Relaxed structures: I-43d Bi4Si3O12(110) on Fm-3m Na2Te(110)

1 cell of Bi4Si3O12(110) on 2 of Na2Te(110), with [1-11] along [1-1-2]; the film is strained by −0.2% and −0.2% in the plane and +0.2% along its normal. The learned potential PET-MAD placed the film on the substrate, for up to three pairs of terminations. DFT then relaxed up to 6 Å on each side of the interface, with the rest of the substrate held and the rest of the film rigid, and the same atoms of each slab alone.

The interface (20 Bi, 32 Na, 60 O, 15 Si and 16 Te atoms), relaxed in r2SCAN+rVV10:
143
Lattice="5.1078 7.2235 0 -5.1078 7.2235 0 0 0 51.2" pbc="T T F"
Na 0.009 1.986 6.737
Te -2.543 3.611 6.675
Na 0.009 5.235 6.741
Na 0.009 9.209 6.737
Te -2.543 10.834 6.675
Na 0.009 12.459 6.741
Te -0.001 0.002 9.115
Te -0.001 7.226 9.115
Na -2.555 5.4 9.179
Na 2.553 5.401 9.179
Na -2.553 9.046 9.182
Na 2.555 9.046 9.182
Na 0 1.806 11.723
Te -2.554 3.612 11.723
Te 2.554 3.612 11.723
Na 0 5.418 11.723
Na 0 9.029 11.723
Na 0 12.641 11.723
Te 0 0 14.277
Na -2.554 5.418 14.277
Na 2.554 5.418 14.277
Te 0 7.223 14.277
Na -2.554 9.029 14.277
Na 2.554 9.029 14.277
Na 0 1.806 16.831
Te -2.554 3.612 16.831
Te 2.554 3.612 16.831
Na 0 5.418 16.831
Na 0 9.029 16.831
Na 0 12.641 16.831
Te 0 0 19.385
Na -2.554 5.418 19.385
Na 2.554 5.418 19.385
Te 0 7.223 19.385
Na -2.554 9.029 19.385
Na 2.554 9.029 19.385
Na -0.107 5.034 21.534
Na 0.153 1.868 21.89
Na 0.173 12.624 21.912
Te 2.638 3.769 21.974
Na -0.2 8.909 22.078
Te 2.443 10.516 22.085
Na 2.649 6.537 23.648
Te -0.438 6.454 24.051
Te -4.609 7.676 24.437
Na -3.012 5.1 24.727
Na 3.034 9.302 25.099
O 2.357 7.304 25.697
Bi 0.476 4.349 25.794
O -1.536 3.949 26.42
Na -1.903 7.549 26.469
O -3.432 5.596 27.021
Si 1.485 7.299 27.023
O 0.268 8.378 27.173
Bi -0.406 13.661 27.152
O 0.776 5.815 27.285
Si -2.448 4.495 27.706
O -2.368 9.104 27.907
O 2.574 7.388 28.25
O 1.872 10.416 28.282
O 0.241 0.801 28.398
O 0.593 3.35 28.547
Bi -0.234 9.794 28.673
Si -3.72 9.172 28.762
O -1.613 5.169 28.933
O -0.504 12.45 29.112
Bi 0.476 5.187 29.627
Bi 3.203 8.786 29.72
O 0.945 8.652 30.247
O -3.38 8.833 30.338
Si -1.201 12.651 30.565
O 2.685 4.358 30.74
Bi -3.007 6.375 30.862
O 3.321 6.935 30.854
O -0.889 6.916 31.037
O -0.059 3.891 31.334
Si 0.011 8.171 31.522
O -0.016 12.466 31.679
O -0.886 9.459 31.938
Bi -2.99 9.983 32.138
O -2.488 4.707 32.198
O 3.276 9.382 32.176
Si -1.253 3.664 32.409
O -3.206 7.51 32.723
O 0.91 7.762 32.804
Bi 3.025 7.537 33.316
Bi 0.47 11.149 33.316
O -1.642 11.381 33.825
O -0.651 3.898 33.907
Si -3.808 7.276 34.221
O 0.063 1.095 34.432
Bi -0.435 6.374 34.493
O 0.72 12.994 34.454
O 1.669 5.85 34.694
O 2.506 8.895 34.964
Si 2.573 4.567 35.126
O -2.596 7.497 35.287
O 1.692 3.265 35.554
Bi -0.434 2.76 35.767
O 0.65 10.558 35.811
O 0.091 7.997 35.853
Si 1.294 9.079 36.039
O 3.46 5.011 36.421
O -0.637 5.247 36.357
Bi -2.086 8.816 36.949
Bi 0.471 12.427 36.94
O 0.905 1.398 37.468
O 1.912 8.859 37.532
Si -1.259 5.466 37.849
O -2.459 4.381 38.034
Bi 2.119 6.37 38.12
O -1.905 6.945 38.077
O 4.244 6.876 38.332
O -0.04 11.108 38.602
Si 0.012 0.937 38.754
O -0.027 5.35 38.891
O -0.906 2.212 39.158
O -1.877 9.411 39.436
Bi 2.099 10.002 39.411
O 2.689 4.769 39.466
Si -1.248 10.894 39.679
O 1.827 7.498 39.95
O -4.235 7.794 40.131
Bi 0.502 3.794 40.351
Bi -1.974 7.492 40.626
O -1.568 4.151 40.932
O -0.657 11.043 41.2
Si 1.524 7.157 41.514
O 0.958 5.614 41.741
O -3.157 5.923 41.881
O 0.219 8.118 41.885
Bi -0.235 13.892 41.876
Si -2.356 4.56 42.323
O -2.38 8.85 42.303
O 2.817 7.391 42.424
O 0.469 3.083 42.504
O 1.723 10.598 42.683
Bi -0.244 9.891 42.919
Si -3.68 9.168 43.265
O -4.596 7.844 43.41
O -1.378 4.908 43.574
Bi 0.683 4.749 43.821
O 1.843 2.848 44.532

The strained slab of I-43d Bi4Si3O12(110) alone (20 Bi, 60 O and 15 Si atoms), relaxed in r2SCAN+rVV10:
95
Lattice="5.1078 7.2235 0 -5.1078 7.2235 0 0 0 32" pbc="T T F"
O 1.839 6.303 6.617
Bi 0.647 4.406 7.317
O -1.416 4.258 7.559
O 0.494 8.533 7.729
Si 1.405 7.206 7.875
Bi -0.252 13.706 8.207
O -3.389 5.812 8.513
O 0.432 6.078 8.626
O -2.315 9.007 8.673
Si -2.382 4.592 8.824
O 2.709 7.513 8.838
O 0.207 1.032 9.248
O 1.905 10.458 9.245
Bi -0.248 9.685 9.286
O 0.938 3.539 9.388
Si -3.594 9.219 9.607
O -0.702 12.528 9.893
O -1.564 4.956 10.208
Bi 3.12 8.859 10.512
Bi 0.502 5.343 10.78
O 0.866 8.545 11.013
O -3.271 8.878 11.168
Si -1.246 12.682 11.433
O 2.696 4.362 11.668
Bi -3.004 6.344 11.721
O 3.245 6.947 11.685
O -0.899 6.89 12.012
O -0.015 3.814 12.251
Si 0.005 8.184 12.39
O -0.001 12.459 12.47
O -0.887 9.457 12.809
O 3.274 9.38 13.047
Bi -2.991 9.982 13.009
O -2.49 4.706 13.069
Si -1.254 3.663 13.28
O -3.207 7.509 13.594
O 0.909 7.761 13.675
Bi 3.023 7.536 14.188
Bi 0.469 11.147 14.186
O -1.643 11.38 14.696
O -0.652 3.897 14.778
Si -3.809 7.274 15.092
O 0.062 1.094 15.303
O 0.719 12.992 15.325
Bi -0.436 6.372 15.364
O 1.668 5.849 15.565
O 2.505 8.894 15.835
Si 2.572 4.566 15.997
O -2.597 7.496 16.158
O 1.691 3.263 16.425
Bi -0.435 2.758 16.638
O 0.09 7.995 16.724
O 0.649 10.557 16.682
Si 1.293 9.077 16.91
O -0.638 5.245 17.228
O 3.459 5.009 17.292
Bi -2.087 8.815 17.82
Bi 0.47 12.426 17.811
O 0.904 1.397 18.339
O 1.911 8.858 18.403
Si -1.26 5.465 18.72
O -2.46 4.379 18.905
O -1.906 6.943 18.948
Bi 2.118 6.368 18.991
O 4.243 6.875 19.203
O -0.041 11.107 19.473
Si 0.011 0.935 19.625
O -0.028 5.348 19.762
O -0.908 2.21 20.029
O 2.688 4.767 20.337
O -1.879 9.409 20.307
Bi 2.098 10.001 20.282
Si -1.249 10.893 20.55
O 1.825 7.497 20.821
O -4.237 7.793 21.002
Bi 0.501 3.793 21.222
Bi -1.975 7.491 21.497
O -1.57 4.15 21.803
O -0.658 11.041 22.071
Si 1.523 7.156 22.385
O 0.957 5.613 22.612
Bi -0.236 13.891 22.747
O -3.158 5.921 22.752
O 0.218 8.117 22.756
Si -2.357 4.558 23.194
O -2.381 8.848 23.174
O 2.816 7.389 23.295
O 0.468 3.082 23.375
O 1.722 10.597 23.554
Bi -0.245 9.89 23.79
Si -3.682 9.167 24.136
O -4.597 7.843 24.28
O -1.379 4.907 24.445
Bi 0.681 4.748 24.692
O 1.841 2.847 25.402
